Relaxed crystal structures

K4Nb15O24 (C2/m), relaxed in r2SCAN:
{"group": "C2/m", "cell": {"a": 16.486, "b": 8.169, "c": 9.315, "beta": 116.3}, "sites": [["K", "2a", 0, 0, 0], ["K", "2b", 0, 0.5, 0], ["K", "4i", 0.2468, 0, 0.9957], ["Nb", "2c", 0, 0, 0.5], ["Nb", "4i", 0.2474, 0, 0.5006], ["Nb", "8j", 0.0686, 0.2584, 0.7741], ["Nb", "8j", 0.1247, 0.2577, 0.4995], ["Nb", "8j", 0.188, 0.2493, 0.2522], ["O", "4i", 0.0639, 0, 0.7549], ["O", "4i", 0.1236, 0, 0.5003], ["O", "4i", 0.1857, 0, 0.2495], ["O", "4i", 0.3118, 0, 0.7538], ["O", "4i", 0.3756, 0, 0.5007], ["O", "4i", 0.4327, 0, 0.2313], ["O", "8j", 0.0598, 0.2545, 0.2463], ["O", "8j", 0.1251, 0.2424, 1.0009], ["O", "8j", 0.1866, 0.255, 0.7532]]}
